Relaxed structures from a DFT study of interstitial H in amorphous In-Ga-Zn oxide (In:Ga:Zn = 1:4:1)

They can include metastable forms and reference structures, such as a clean host or a free molecule. Learned potentials proposed many of the starting structures, and made any amorphous part.

A periodic cell (Ga48In12O102Zn12), relaxed in r2SCAN:
174
Lattice="12.8 0 0 0 12.8 0 0 0 12.8" pbc="T T T"
O 7.492 4.616 0.211
O 5.424 0.112 0.267
Zn 11.949 5.694 0.318
O 2.691 5.873 0.314
O 11.054 10.759 0.306
Ga 5.217 2.016 0.441
O 0.013 3.919 0.406
O 4.941 3.96 0.363
O 8.466 9.952 0.371
Ga 1.823 10.674 0.462
O 9.606 2.995 0.641
In 6.982 11.483 0.56
O 11.784 1.231 0.653
Zn 1.727 7.587 0.831
Ga 2.648 0.82 1.125
Zn 8.663 1.411 1.272
O 10.336 5.58 1.303
Ga 4.357 8.828 1.309
Zn 1.439 4.647 1.404
O 7.923 6.942 1.44
O 10.826 8.4 1.373
O 6.755 2.183 1.648
O 2.581 9.193 1.592
In 4.237 5.371 1.745
O 5.773 9.986 1.691
Ga 9.839 10.056 1.657
O 2.764 11.873 1.664
O 0.395 6.493 1.811
Ga 7.047 4.045 1.946
O 4.053 1.712 1.996
O 4.963 7.261 2.041
Ga 10.068 3.975 2.131
Ga 9.617 7.177 2.105
O 1.448 1.807 2.173
Ga 12.439 1.69 2.315
Zn 6.785 8.021 2.466
O 0.32 11.156 2.555
O 7.205 12.103 2.589
O 2.632 4.428 2.923
O 8.841 8.894 2.96
O 10.058 11.358 3.018
O 9.302 1.275 3.128
O 11.51 3.19 3.059
O 8.502 4.112 3.11
O 5.674 4.567 3.089
In 5.691 0.988 3.198
Ga 1.942 11.523 3.272
Ga 12.405 7.011 3.391
Ga 6.162 10.658 3.486
O 10.572 6.676 3.733
Ga 11.767 11.463 3.738
O 12.067 0.612 3.8
In 2.668 2.404 3.901
Ga 8.493 12.516 3.946
O 0.126 8.644 4.048
O 4.967 11.974 3.968
O 6.171 8.874 4.086
O 3.12 7.368 4.44
O 2.758 10.276 4.361
Ga 10.579 1.407 4.475
Zn 12.421 4.109 4.51
Zn 2.327 5.6 4.522
O 2.23 0.121 4.595
Zn 8.202 2.855 4.561
Ga 1.906 8.698 4.621
O 7.179 1.16 4.692
O 4.64 2.352 4.685
O 0.381 5.883 4.689
Ga 8.883 9.483 4.686
Ga 5.231 4.265 4.889
O 7.708 10.957 4.859
O 1.012 2.897 5.126
O 10.571 9.956 5.294
In 4.992 7.818 5.38
O 12.714 11.23 5.393
O 9.716 0.037 5.498
Ga 9.948 6.726 5.476
O 10.009 2.736 5.561
O 5.97 5.981 5.583
In 3.859 11.522 5.639
O 3.552 4.609 5.717
O 8.549 7.903 5.692
Ga 12.216 9.252 5.827
O 6.747 3.565 5.886
Ga 0.995 12.605 5.947
O 9.16 5.213 6.177
O 5.396 10.244 6.32
O 11.425 7.446 6.374
O 1.186 8.868 6.37
In 5.934 1.629 6.495
O 11.99 4.419 6.555
Ga 7.33 5.224 6.57
Ga 7.034 11.13 6.81
O 4.367 0.31 6.902
Ga 0.397 2.819 6.92
Ga 12.681 6.149 6.878
Zn 10.334 11.111 6.92
Ga 9.058 0.796 7.141
O 0.251 0.965 7.082
Ga 10.137 3.765 7.128
O 3.85 8.319 7.105
O 7.328 0.122 7.184
O 1.71 6.263 7.201
O 8.577 10.142 7.276
O 2.205 11.647 7.357
Ga 2.985 4.876 7.461
Ga 8.112 8.387 7.477
Ga 2.168 8.002 7.69
O 6.396 7.901 7.803
O 11.939 9.984 7.784
O 8.732 2.487 7.883
O 1.784 3.505 7.958
Ga 5.164 9.306 8.053
O 10.269 12.627 8.125
O 11.681 2.637 8.342
O 7.356 5.358 8.401
Ga 0.843 10.669 8.376
Ga 3.429 12.788 8.413
O 5.712 2.383 8.603
O 9.233 7.516 8.627
O 6.258 10.76 8.558
O 10.244 4.852 8.691
O 12.465 6.905 8.728
O 4.025 5.512 8.766
In 11.071 8.405 8.905
Zn 5.73 6.309 8.958
O 1.703 9.198 9.047
In 11.914 0.641 9.097
Ga 7.455 2.362 9.309
O 2.719 1.363 9.367
Ga 8.844 5.829 9.401
Ga 11.516 3.951 9.633
O 0.548 11.998 9.579
Ga 1.642 3.032 9.804
O 4.582 8.85 9.75
Ga 6.663 11.863 9.918
O 4.733 12.722 9.911
O 7.716 0.651 10.008
Ga 4.413 2.095 10.021
O 0.403 4.534 10.107
Ga 0.496 6.375 10.295
O 8.424 11.089 10.444
O 2.214 6.938 10.47
O 3.211 3.524 10.61
O 7.844 3.571 10.629
O 0.39 1.9 10.733
O 10.462 9.061 10.786
In 2.748 8.957 10.892
Zn 1.557 0.169 11.017
O 10.909 0.209 11.024
O 5.679 5.745 10.971
In 3.589 5.516 11.094
Ga 9.099 12.709 11.058
O 10.768 3.389 11.191
O 9.102 5.841 11.213
O 7.383 8.289 11.192
Ga 5.715 9.051 11.195
O 5.632 2.327 11.393
Ga 8.765 9.556 11.376
O 5.93 10.911 11.471
Ga 6.242 4.113 11.673
O 12.229 6.886 11.678
O 3.006 10.904 11.72
Ga 4.336 12.19 11.748
Ga 9.127 4.065 11.963
O 3.062 0.877 12.137
Ga 12.117 2.577 12.178
O 4.382 8.417 12.29
O 1.063 9.107 12.35
Zn 7.714 6.684 12.357
In 11.797 8.867 12.387
O 0.74 12.072 12.563
Ga 11.746 12.335 12.601
O 8.538 0.037 12.792

A periodic cell (Ga48HIn12O102Zn12, charge +1), relaxed in r2SCAN:
175
Lattice="12.8 0 0 0 12.8 0 0 0 12.8" pbc="T T T"
O 8.552 0.004 0.024
O 7.572 4.621 0.2
O 5.461 0.059 0.266
O 0.012 3.893 0.327
Zn 11.945 5.659 0.262
O 11.119 10.748 0.313
O 2.728 5.944 0.415
O 8.484 9.899 0.357
O 11.782 1.247 0.594
Ga 5.371 1.924 0.614
O 9.619 2.953 0.588
In 7.018 11.427 0.61
O 5.173 3.981 0.688
Ga 1.626 10.67 0.681
Zn 1.686 7.61 0.865
Ga 2.633 0.79 1.16
O 10.291 5.589 1.183
Zn 8.739 1.382 1.297
Zn 1.443 4.612 1.342
O 10.816 8.373 1.342
Ga 4.33 8.855 1.297
O 7.88 6.943 1.441
Ga 9.856 10.019 1.626
O 2.9 11.845 1.612
O 2.558 9.183 1.657
O 6.835 2.152 1.766
O 0.369 6.45 1.764
O 5.748 9.998 1.751
Ga 6.946 4.092 1.938
In 4.218 5.455 1.883
O 4.075 1.658 1.998
Ga 10.033 3.999 2.043
O 1.458 1.845 2.119
Ga 9.591 7.151 2.056
O 4.964 7.348 2.127
Ga 12.434 1.802 2.222
Zn 6.81 8.148 2.429
O 0.568 11.103 2.405
O 7.164 12.096 2.636
O 11.52 3.276 2.942
O 2.613 4.397 2.899
O 8.798 8.901 2.923
O 10.137 11.323 2.945
O 8.479 4.137 3.034
O 9.356 1.223 3.148
O 5.706 4.739 3.216
In 5.681 0.954 3.267
Ga 12.369 6.987 3.327
Ga 2.177 11.514 3.276
Ga 11.894 11.478 3.449
O 12.111 0.614 3.648
Ga 6.093 10.691 3.577
O 10.539 6.638 3.658
In 2.638 2.387 3.903
O 0.069 8.661 3.886
Ga 8.495 12.503 3.967
O 4.914 12.006 4.117
O 6.191 8.908 4.157
O 2.982 7.298 4.274
O 2.867 10.233 4.383
O 2.215 0.162 4.52
Ga 10.651 1.307 4.499
Zn 8.307 2.851 4.454
Zn 12.304 4.111 4.499
Zn 2.213 5.52 4.504
Ga 1.85 8.723 4.455
O 4.645 2.373 4.644
O 7.254 1.169 4.67
O 0.308 5.889 4.669
Ga 8.826 9.455 4.657
Ga 5.195 4.266 4.925
O 7.693 10.959 4.872
O 0.984 2.956 5.077
In 4.814 7.788 5.12
O 12.644 11.173 5.125
O 10.487 9.849 5.3
O 10.126 2.772 5.433
Ga 9.95 6.719 5.407
O 9.733 0.01 5.522
O 8.497 7.838 5.641
O 3.51 4.608 5.703
Ga 12.184 9.25 5.694
O 6.78 3.604 5.782
O 5.876 6.068 5.813
Ga 0.873 12.561 5.797
In 3.756 11.643 5.853
O 9.182 5.189 6.102
O 1.137 8.732 6.209
O 11.397 7.443 6.303
In 6.056 1.63 6.359
O 5.321 10.371 6.428
O 11.976 4.433 6.543
Ga 7.383 5.221 6.466
Ga 0.303 2.773 6.843
Ga 12.663 6.178 6.826
Zn 10.378 11.12 6.815
O 0.011 0.937 6.855
Ga 7.031 11.097 6.86
O 4.389 0.509 6.986
O 3.901 8.216 7.021
O 1.942 11.553 6.965
Ga 10.149 3.721 7.064
O 7.332 0.079 7.2
Ga 9.072 0.713 7.2
O 1.697 6.233 7.211
H 6.133 7.221 7.2
O 8.624 10.157 7.24
Ga 2.865 4.776 7.421
Ga 8.202 8.42 7.401
Ga 2.17 8.018 7.564
O 11.971 10.014 7.659
O 8.749 2.452 7.806
O 6.454 7.966 7.751
O 1.695 3.392 7.912
Ga 5.101 9.323 8.036
Ga 0.888 10.707 8.214
O 10.287 12.551 8.151
O 11.608 2.616 8.276
O 7.358 5.354 8.327
O 5.84 2.327 8.44
O 10.172 4.838 8.617
O 9.248 7.548 8.592
O 6.428 10.554 8.634
Ga 4.471 1.021 8.726
O 12.439 6.994 8.656
In 11.075 8.511 8.829
O 3.838 5.098 8.896
O 1.752 9.239 8.911
Zn 5.653 5.266 9.046
In 11.932 0.632 9.064
Ga 7.51 2.289 9.277
Ga 8.847 5.883 9.341
O 0.565 11.977 9.485
O 2.979 1.676 9.572
Ga 11.434 3.941 9.558
O 4.526 8.874 9.725
Ga 1.527 3.127 9.769
Ga 6.764 11.765 9.935
O 7.815 0.616 9.989
O 0.292 4.605 9.953
O 5.042 12.647 10.019
Ga 0.438 6.427 10.21
O 2.146 7.031 10.441
O 8.476 11.065 10.485
O 0.35 1.892 10.609
O 7.725 3.479 10.657
O 10.452 9.037 10.751
In 2.687 9.065 10.839
Zn 1.658 12.584 10.948
O 10.94 0.183 11.008
O 5.535 5.57 10.996
O 10.727 3.345 11.118
O 9.084 5.788 11.139
Ga 5.697 8.956 11.149
Ga 9.141 12.692 11.093
Ga 3.642 2.286 11.18
O 2.604 3.77 11.195
In 3.469 5.683 11.207
O 7.377 8.213 11.179
Ga 8.749 9.495 11.357
O 5.987 10.783 11.54
O 5.41 2.384 11.553
O 2.955 11.033 11.581
O 12.236 6.89 11.654
Ga 4.481 12.049 11.722
Ga 6.229 4.08 11.813
Ga 9.11 4.011 11.907
Ga 12.118 2.553 12.08
O 3.002 0.87 12.157
O 4.32 8.425 12.274
In 11.785 8.844 12.349
Zn 7.82 6.661 12.37
O 1.056 9.158 12.384
O 0.763 12.116 12.61
Ga 11.761 12.344 12.577

A periodic cell (Ga48HIn12O102Zn12, charge +1), relaxed in HSE06:
175
Lattice="12.8 0 0 0 12.8 0 0 0 12.8" pbc="T T T"
O 8.519 0.016 0.012
O 5.439 0.042 0.25
O 7.567 4.612 0.196
O 0.016 3.899 0.32
Zn 11.94 5.665 0.269
O 11.133 10.752 0.322
O 2.746 5.934 0.407
O 8.486 9.936 0.362
O 11.811 1.248 0.576
Ga 5.358 1.9 0.615
O 9.611 2.95 0.576
In 7.004 11.434 0.618
O 5.189 3.977 0.716
Zn 1.695 7.595 0.849
Ga 1.537 10.633 0.789
Ga 2.627 0.763 1.15
O 10.292 5.589 1.198
Zn 8.713 1.39 1.292
Zn 1.447 4.628 1.334
O 10.805 8.38 1.331
Ga 4.318 8.867 1.306
O 7.892 6.956 1.436
Ga 9.857 10.024 1.628
O 2.864 11.822 1.621
O 2.544 9.159 1.691
O 6.811 2.136 1.77
O 0.369 6.455 1.762
O 5.74 10.002 1.756
Ga 6.924 4.076 1.931
In 4.225 5.452 1.878
O 4.069 1.626 1.991
Ga 10.022 3.994 2.03
O 1.458 1.815 2.129
Ga 9.594 7.157 2.059
O 4.962 7.341 2.082
Ga 12.434 1.797 2.215
Zn 6.8 8.138 2.432
O 0.559 11.089 2.462
O 7.139 12.099 2.641
O 11.509 3.265 2.93
O 2.622 4.396 2.891
O 8.8 8.9 2.924
O 8.465 4.115 3.013
O 10.137 11.308 2.958
O 9.328 1.212 3.143
O 5.701 4.746 3.222
In 5.659 0.949 3.277
Ga 12.378 6.98 3.334
Ga 2.181 11.534 3.307
Ga 11.876 11.482 3.492
O 12.084 0.615 3.635
Ga 6.08 10.685 3.578
O 10.546 6.65 3.657
In 2.627 2.387 3.894
O 0.082 8.647 3.902
Ga 8.463 12.51 3.974
O 4.906 12.002 4.127
O 6.151 8.903 4.152
O 2.998 7.31 4.293
O 2.859 10.248 4.403
O 2.209 0.17 4.539
Ga 10.625 1.31 4.476
Zn 8.297 2.855 4.454
Zn 12.311 4.099 4.491
Zn 2.224 5.527 4.494
Ga 1.862 8.73 4.455
O 4.625 2.379 4.632
O 0.317 5.869 4.648
Ga 8.85 9.467 4.648
O 7.229 1.175 4.667
Ga 5.187 4.261 4.921
O 7.688 10.948 4.861
O 0.987 2.948 5.074
In 4.82 7.776 5.146
O 12.632 11.194 5.162
O 10.508 9.847 5.298
O 10.125 2.774 5.422
Ga 9.955 6.716 5.402
O 9.716 0.021 5.51
O 8.523 7.854 5.636
O 3.519 4.629 5.712
Ga 12.193 9.23 5.704
O 6.766 3.603 5.782
O 5.891 6.073 5.82
Ga 0.889 12.559 5.829
In 3.765 11.641 5.87
O 9.179 5.192 6.1
O 1.151 8.749 6.209
O 11.414 7.425 6.286
In 6.058 1.627 6.358
O 11.985 4.431 6.544
Ga 7.383 5.209 6.472
O 5.322 10.385 6.451
Ga 0.317 2.779 6.841
Zn 10.399 11.12 6.812
O 0.059 0.947 6.891
Ga 12.657 6.17 6.853
Ga 7.037 11.096 6.859
O 4.398 0.515 6.979
O 3.914 8.22 7.028
O 1.957 11.543 6.983
Ga 10.158 3.714 7.058
O 7.339 0.077 7.185
Ga 9.076 0.709 7.197
O 1.688 6.249 7.221
H 6.171 7.225 7.177
O 8.634 10.166 7.223
Ga 2.865 4.798 7.424
Ga 8.226 8.43 7.39
Ga 2.181 8.03 7.555
O 6.479 7.972 7.726
O 11.974 9.99 7.676
O 8.754 2.447 7.797
O 1.696 3.417 7.911
Ga 5.124 9.315 8.044
O 10.315 12.566 8.125
Ga 0.89 10.695 8.221
O 11.602 2.617 8.264
O 7.359 5.369 8.327
O 5.857 2.322 8.423
O 10.174 4.829 8.61
O 9.265 7.559 8.587
O 6.452 10.546 8.634
Ga 4.482 1.033 8.717
O 12.422 6.999 8.671
O 3.84 5.137 8.889
In 11.079 8.52 8.863
O 1.758 9.23 8.914
In 11.94 0.639 9.062
Zn 5.656 5.314 9.068
Ga 7.518 2.281 9.267
Ga 8.86 5.889 9.322
O 0.544 11.968 9.479
O 2.995 1.694 9.554
Ga 11.434 3.931 9.553
O 4.548 8.851 9.726
Ga 1.518 3.134 9.758
O 0.282 4.617 9.943
Ga 6.796 11.767 9.919
O 7.85 0.611 9.964
O 5.092 12.673 9.997
Ga 0.429 6.433 10.219
O 2.132 7.039 10.484
O 8.498 11.067 10.482
O 0.324 1.92 10.583
O 7.702 3.452 10.665
O 10.45 9.037 10.771
In 2.7 9.071 10.837
O 10.943 0.175 11.008
O 5.507 5.553 11.015
Zn 1.667 12.494 10.951
O 10.724 3.354 11.116
O 9.062 5.769 11.119
Ga 9.146 12.692 11.101
Ga 3.614 2.272 11.18
O 2.595 3.767 11.178
In 3.449 5.667 11.189
O 7.377 8.228 11.206
Ga 5.7 8.972 11.156
Ga 8.746 9.508 11.373
O 2.998 11.055 11.431
O 6.013 10.794 11.523
O 5.372 2.392 11.578
O 12.234 6.903 11.661
Ga 4.507 12.046 11.671
Ga 6.217 4.07 11.825
Ga 9.092 3.997 11.892
Ga 12.119 2.567 12.072
O 2.974 0.867 12.154
O 4.308 8.491 12.278
Zn 7.826 6.653 12.37
In 11.786 8.848 12.357
O 1.055 9.169 12.408
O 0.769 12.069 12.625
Ga 11.773 12.342 12.566

A periodic cell (Ga48HIn12O102Zn12, charge +1), relaxed in r2SCAN:
175
Lattice="12.8 0 0 0 12.8 0 0 0 12.8" pbc="T T T"
O 8.566 12.775 0.036
O 7.433 4.609 0.181
O 5.47 0.104 0.282
O 4.863 3.912 0.338
Zn 11.941 5.663 0.336
O 2.695 5.988 0.295
O 11.092 10.752 0.307
O -0.001 3.892 0.372
O 8.476 9.868 0.386
Ga 5.367 1.997 0.536
O 11.751 1.245 0.59
O 9.561 2.993 0.608
Ga 1.717 10.725 0.57
In 7.014 11.413 0.619
Zn 1.708 7.649 0.862
Ga 2.671 0.823 1.18
Zn 8.731 1.368 1.287
Zn 1.484 4.652 1.28
O 10.315 5.587 1.281
Ga 4.333 8.834 1.34
O 10.839 8.367 1.396
O 7.895 6.857 1.513
O 2.894 11.879 1.631
O 6.833 2.196 1.698
In 4.262 5.384 1.703
O 2.574 9.223 1.657
Ga 9.84 9.992 1.651
O 0.404 6.479 1.781
O 5.756 9.965 1.775
O 4.104 1.694 2.006
Ga 7.105 4.089 1.961
O 4.968 7.265 2.033
O 1.469 1.874 2.105
Ga 10.081 3.972 2.077
Ga 9.596 7.156 2.14
Ga 12.459 1.739 2.212
O 0.541 11.082 2.354
Zn 6.77 8.005 2.523
O 7.171 12.071 2.618
O 2.657 4.433 2.837
O 11.51 3.18 2.991
O 8.8 8.848 2.976
O 10.129 11.286 2.957
O 9.361 1.204 3.131
O 8.557 4.108 3.109
O 5.697 4.587 3.054
In 5.705 0.911 3.203
Ga 12.385 7.037 3.315
Ga 2.133 11.437 3.255
Ga 11.895 11.437 3.422
O 12.131 0.57 3.638
Ga 6.092 10.625 3.585
O 10.59 6.652 3.733
In 2.713 2.387 3.862
Ga 8.5 12.442 3.94
O 0.165 8.624 4.002
O 4.939 11.971 4.11
O 6.154 8.838 4.182
Zn 12.498 4.056 4.356
Zn 2.427 5.591 4.419
O 2.814 10.229 4.449
O 2.209 0.13 4.478
Ga 10.654 1.23 4.479
Zn 8.292 2.784 4.489
O 3.184 7.357 4.547
O 7.245 1.103 4.633
O 4.69 2.335 4.623
O 0.441 5.862 4.582
Ga 1.921 8.658 4.655
Ga 8.795 9.373 4.735
Ga 5.258 4.228 4.848
O 7.662 10.899 4.851
O 1.083 2.913 5.048
O 12.622 11.151 5.111
O 10.479 9.725 5.363
O 9.746 12.663 5.441
Ga 9.954 6.67 5.484
In 5.045 7.771 5.521
O 5.948 5.901 5.609
O 9.968 2.455 5.657
O 3.547 4.551 5.67
O 8.46 7.731 5.683
Ga 0.852 12.568 5.747
O 6.819 3.523 5.777
Ga 12.218 9.293 5.757
In 3.737 11.674 5.815
O 9.197 5.087 6.082
In 6.032 1.582 6.339
O 11.967 4.312 6.368
O 11.434 7.312 6.402
O 1.113 8.706 6.385
Ga 7.383 5.154 6.497
Ga 12.752 6.034 6.455
O 5.254 10.3 6.455
O 12.749 0.955 6.772
Ga 0.35 2.757 6.799
H 3.13 9.102 6.804
Ga 7.015 11.094 6.835
Zn 10.282 11.096 6.808
O 1.906 11.579 6.942
O 4.367 0.471 6.993
Ga 9.1 0.826 7.044
O 7.378 0.077 7.132
Ga 10.152 3.698 7.093
O 1.61 6.151 7.234
O 3.597 8.376 7.246
O 8.53 10.032 7.177
Ga 2.924 4.798 7.392
Ga 8.002 8.305 7.436
O 6.213 7.877 7.622
O 11.94 10.085 7.684
O 8.751 2.478 7.909
O 1.737 3.395 7.888
Ga 1.66 7.879 8.033
Ga 5.133 9.358 8.148
O 10.22 12.599 8.074
Ga 0.861 10.819 8.25
O 11.643 2.659 8.292
O 7.37 5.42 8.326
O 5.817 2.232 8.419
O 10.245 4.917 8.6
O 9.185 7.571 8.626
O 6.417 10.624 8.629
Ga 4.438 0.979 8.741
O 3.944 5.352 8.762
O 12.696 7.386 8.818
In 11.009 8.555 8.806
Zn 5.662 6.13 8.875
In 11.837 0.658 9.02
O 1.791 9.461 9.03
Ga 7.459 2.271 9.287
Ga 8.85 5.865 9.36
O 0.544 12.128 9.469
O 2.935 1.626 9.606
Ga 11.428 3.964 9.586
Ga 1.509 3.158 9.731
O 4.593 8.796 9.8
O 0.278 4.669 9.926
O 7.759 0.61 10.048
Ga 6.742 11.776 9.98
O 4.977 12.582 10.029
Ga 0.43 6.461 10.312
O 2.171 7.09 10.262
O 8.469 11.046 10.497
O 0.364 1.942 10.644
O 7.738 3.507 10.625
O 10.451 9.006 10.778
Zn 1.591 0.071 10.922
O 5.6 5.725 10.911
In 2.72 9.114 10.882
O 10.916 0.197 10.989
O 2.656 3.85 11.037
O 10.719 3.359 11.141
In 3.527 5.753 11.083
Ga 9.121 12.684 11.094
Ga 3.68 2.36 11.156
O 9.08 5.783 11.173
O 7.389 8.203 11.227
Ga 5.718 8.948 11.255
O 5.481 2.334 11.389
Ga 8.765 9.486 11.385
Ga 6.173 4.115 11.644
O 5.981 10.789 11.577
O 2.971 11.031 11.732
O 12.252 6.889 11.752
Ga 4.462 12.09 11.766
Ga 9.066 4.007 11.906
Ga 12.11 2.57 12.101
O 3.022 0.958 12.178
O 4.303 8.423 12.31
Zn 7.785 6.643 12.417
In 11.795 8.866 12.377
O 1.065 9.162 12.375
O 0.756 12.151 12.543
Ga 11.752 12.336 12.551

A periodic cell (Ga48HIn12O102Zn12, charge +1), relaxed in HSE06:
175
Lattice="12.8 0 0 0 12.8 0 0 0 12.8" pbc="T T T"
O 8.528 0.001 0.02
O 7.442 4.6 0.172
O 5.452 0.097 0.275
O 0.027 3.922 0.33
Zn 11.945 5.68 0.338
O 2.718 5.989 0.302
O 11.092 10.766 0.31
O 4.891 3.913 0.367
O 8.476 9.912 0.398
Ga 5.36 1.986 0.541
O 11.783 1.252 0.579
O 9.561 2.991 0.594
Ga 1.73 10.722 0.563
In 7.003 11.431 0.628
Zn 1.716 7.653 0.857
Ga 2.674 0.821 1.181
Zn 8.723 1.376 1.292
Zn 1.49 4.67 1.28
O 10.319 5.597 1.279
Ga 4.342 8.837 1.338
O 10.826 8.382 1.379
O 7.908 6.88 1.5
O 2.585 9.229 1.641
O 2.88 11.88 1.634
O 6.819 2.186 1.701
In 4.271 5.386 1.707
Ga 9.841 10.003 1.658
O 0.409 6.493 1.784
O 5.757 9.971 1.78
Ga 7.09 4.072 1.946
O 4.106 1.681 2.007
O 4.968 7.266 2.024
O 1.471 1.857 2.12
Ga 10.078 3.977 2.056
Ga 9.603 7.166 2.134
Ga 12.459 1.736 2.216
O 0.538 11.081 2.371
Zn 6.77 8.008 2.524
O 7.149 12.085 2.627
O 2.67 4.435 2.834
O 11.539 3.211 2.929
O 8.804 8.849 2.979
O 10.137 11.267 2.986
O 9.35 1.172 3.134
O 8.55 4.092 3.075
O 5.703 4.593 3.054
In 5.691 0.916 3.215
Ga 12.396 7.023 3.328
Ga 2.125 11.441 3.258
Ga 11.898 11.445 3.433
O 12.104 0.578 3.641
Ga 6.083 10.629 3.586
O 10.596 6.664 3.727
In 2.702 2.394 3.86
O 0.176 8.605 4.022
Ga 8.461 12.466 3.965
O 4.942 11.977 4.125
O 6.133 8.846 4.186
Zn 12.458 4.019 4.384
Zn 2.425 5.59 4.418
O 2.2 0.121 4.487
Ga 10.629 1.228 4.49
Zn 8.302 2.807 4.498
O 2.809 10.238 4.451
O 7.23 1.126 4.638
O 4.673 2.345 4.616
O 0.435 5.832 4.576
O 3.182 7.361 4.56
Ga 1.929 8.667 4.67
Ga 8.808 9.389 4.726
Ga 5.254 4.234 4.843
O 7.662 10.902 4.847
O 1.085 2.907 5.052
O 12.608 11.154 5.128
O 10.482 9.723 5.383
O 10.051 2.602 5.517
Ga 9.96 6.681 5.475
In 5.045 7.765 5.517
O 9.704 12.721 5.494
O 5.95 5.908 5.598
O 3.552 4.564 5.676
O 8.476 7.749 5.678
O 6.806 3.532 5.777
Ga 12.219 9.277 5.761
In 3.735 11.681 5.817
Ga 0.856 12.553 5.761
O 9.192 5.113 6.091
In 6.02 1.592 6.332
O 11.994 4.308 6.4
Ga 12.76 6.024 6.441
O 11.454 7.304 6.377
O 1.119 8.723 6.394
Ga 7.38 5.165 6.485
O 5.234 10.312 6.474
O 12.77 0.946 6.786
Ga 0.366 2.744 6.804
H 3.143 9.1 6.813
Ga 6.987 11.066 6.838
Zn 10.293 11.069 6.828
O 1.913 11.566 6.949
O 4.361 0.485 6.984
O 7.32 0.047 7.137
Ga 9.043 0.728 7.133
Ga 10.16 3.684 7.056
O 1.605 6.16 7.235
O 3.605 8.37 7.243
O 8.516 10.037 7.171
Ga 2.917 4.804 7.39
Ga 8.015 8.306 7.428
O 6.227 7.882 7.602
O 11.945 10.064 7.708
O 8.756 2.433 7.85
O 1.738 3.399 7.894
Ga 1.644 7.885 8.027
O 10.227 12.551 8.113
Ga 5.137 9.335 8.151
O 11.64 2.63 8.292
O 7.373 5.427 8.314
Ga 0.868 10.809 8.256
O 5.827 2.227 8.407
O 10.226 4.868 8.587
O 9.211 7.57 8.609
O 6.419 10.597 8.641
Ga 4.444 0.978 8.732
O 3.93 5.351 8.76
O 12.693 7.392 8.83
Zn 5.66 6.081 8.886
In 11.019 8.562 8.852
In 11.839 0.647 9.025
O 1.792 9.449 9.039
Ga 7.466 2.265 9.268
Ga 8.864 5.863 9.332
O 0.544 12.127 9.46
O 2.949 1.628 9.598
Ga 11.427 3.942 9.572
Ga 1.506 3.167 9.733
O 4.595 8.796 9.806
O 0.266 4.672 9.916
O 7.786 0.598 10.002
Ga 6.751 11.768 9.97
O 4.994 12.587 10.02
Ga 0.427 6.46 10.319
O 2.166 7.082 10.299
O 8.469 11.05 10.505
O 0.369 1.951 10.64
O 7.73 3.479 10.62
O 10.447 9.018 10.8
Zn 1.584 0.068 10.924
O 5.577 5.694 10.912
In 2.727 9.107 10.885
O 10.913 0.192 10.992
O 2.662 3.846 11.03
O 10.726 3.356 11.133
In 3.518 5.743 11.089
O 9.067 5.76 11.144
Ga 9.119 12.685 11.097
Ga 3.671 2.349 11.151
O 7.394 8.218 11.25
Ga 5.723 8.959 11.254
O 5.463 2.338 11.408
Ga 8.76 9.503 11.408
O 5.989 10.796 11.575
Ga 6.172 4.104 11.655
O 12.247 6.91 11.748
O 2.978 11.028 11.72
Ga 4.471 12.079 11.749
Ga 9.064 3.99 11.885
Ga 12.124 2.587 12.099
O 3.008 0.965 12.181
O 4.312 8.445 12.309
Zn 7.808 6.636 12.411
In 11.799 8.882 12.387
O 1.065 9.167 12.373
O 0.756 12.131 12.535
Ga 11.76 12.341 12.548
